Relaxed surfaces of InSe (C2/m)

Miller indices refer to the conventional cell with roughly a = 22.9 Å, b = 4.0 Å, c = 14.7 Å, beta = 91.8°. A slab's termination, or an adsorbate's site, needn't be the most stable one. Unless it was free, the lattice is the bulk crystal's, which may come from another functional.

A (100) slab (10 In and 10 Se atoms), relaxed in r2SCAN+rVV10 with the first 12 atoms held:
20
Lattice="4.0187 0 0 0 14.5973 0 0 0 24.7459" pbc="T T F"
Se 0 1.378 9.771
Se 0 8.84 10.06
In 0 11.439 10.554
Se 2.009 5.021 10.888
In 2.009 0.104 10.956
In 0 3.409 11.437
In 0 11.188 13.309
In 2.009 14.494 13.79
Se 2.009 9.576 13.858
In 0 3.158 14.192
Se 0 5.757 14.686
Se 0 13.219 14.975
Se 0 3.958 7.019
In 2.009 4.975 8.144
In 2.009 7.712 8.811
Se 2.009 12.592 9.299
Se 2.009 2.005 15.447
In 2.009 6.885 15.935
In 2.009 9.622 16.602
Se 0 10.639 17.727

A (20-1) slab (20 In and 20 Se atoms), relaxed in r2SCAN+rVV10:
40
Lattice="4.0187 0 0 2.0093 18.0309 0 0 0 30.6096" pbc="T T F"
Se 4.022 16.038 6.915
Se 4.028 6.836 7.293
In 2.02 5.279 7.954
In 2.012 15.562 8.383
Se 4.02 1.531 8.791
Se 2.013 12.99 9.254
In 2.011 2.956 9.538
Se 2.015 9.268 9.691
In 4.024 7.588 9.939
In 2.011 17.391 10.53
In 4.022 13.423 10.878
In 4.021 5.569 11.937
Se 2.011 3.822 12.008
Se 2.011 0.016 12.21
In 2.012 9.878 12.292
Se 4.021 11.483 12.752
In 4.021 15.47 12.76
In 2.006 7.907 14.244
Se 2.012 14.925 14.39
Se 4.016 6.187 14.5
Se 2.012 0.34 16.11
Se 2.007 9.632 16.22
In 2.012 16.651 16.365
In 4.016 9.088 17.849
Se 4.016 13.074 17.858
In 2.007 14.679 18.317
Se 4.017 6.51 18.399
Se 4.017 2.704 18.602
In 2.007 0.957 18.672
In 4.016 11.134 19.731
In 2.008 7.166 20.079
In 4.013 16.969 20.67
Se 2.004 15.289 20.919
In 4.017 3.571 21.071
Se 2.006 11.567 21.356
Se 2.008 4.996 21.819
In 2.006 8.996 22.227
In 4.009 1.248 22.655
Se 4.009 17.721 23.317
Se 4.016 8.519 23.694

A (201) slab (20 In and 20 Se atoms), relaxed in r2SCAN+rVV10:
40
Lattice="4.0187 0 0 -2.0093 18.6465 0 0 0 31.3919" pbc="T T F"
Se 2.01 14.637 6.721
In 0.001 13.9 8.069
Se 0.002 11.224 8.445
Se 2.013 4.577 9.403
Se 0.001 17.657 9.559
In 0.003 2.877 9.724
In 2.011 11.048 10.111
Se 2.01 8.325 10.167
In 0.001 0.195 10.649
In 0 15.074 10.614
In 0.001 8.222 11.835
In 2.011 4.416 12.122
Se 2.01 15.203 12.394
In 2.009 12.564 12.516
Se 0.002 5.809 13.037
Se -0.001 0.217 13.28
In 2.008 1.942 13.447
In 0.001 9.7 14.168
Se -0.001 12.297 14.27
Se 2.01 8.69 15.564
Se 2.008 3.04 15.828
Se 2.011 18.08 17.122
In -0.001 2.03 17.224
In 2.01 9.789 17.945
Se 0.001 11.513 18.112
Se -0.002 5.921 18.355
In 0.001 17.813 18.876
Se 0 15.173 18.998
In 2.007 7.314 19.27
In -0.001 3.508 19.557
In -0.001 11.535 20.743
In 2.009 15.303 20.778
Se 2.008 3.406 21.225
In 2.008 0.682 21.281
In -0.003 8.854 21.668
Se 2.009 12.72 21.832
Se 2.006 7.153 21.989
Se -0.002 0.506 22.947
In 2.009 16.477 23.323
Se 0 15.74 24.671

A (001) slab (10 In and 10 Se atoms), relaxed in r2SCAN+rVV10 with the first 7 atoms held:
20
Lattice="4.0187 0 0 -2.0093 11.105 0 0 0 28.5163" pbc="T T F"
In 2.009 9.177 11.731
In 0 0.817 12.077
Se 0 5.054 12.989
Se 2.009 1.309 13.708
In 2.009 3.891 14.27
Se 2.009 8.593 14.311
In 0 6.967 14.819
Se 2.009 8.879 6.844
In 0 9.364 8.286
In 2.009 0.984 9.221
Se 0 2.564 10.056
Se 0 7.942 10.569
In 2.009 3.643 17.073
In 0 6.733 17.577
Se 0 2.077 17.739
Se 0 9.354 18.008
Se 2.009 5.616 18.87
In 2.009 10.354 19.383
In 0 1.855 20.48
Se 2.009 2.822 21.645
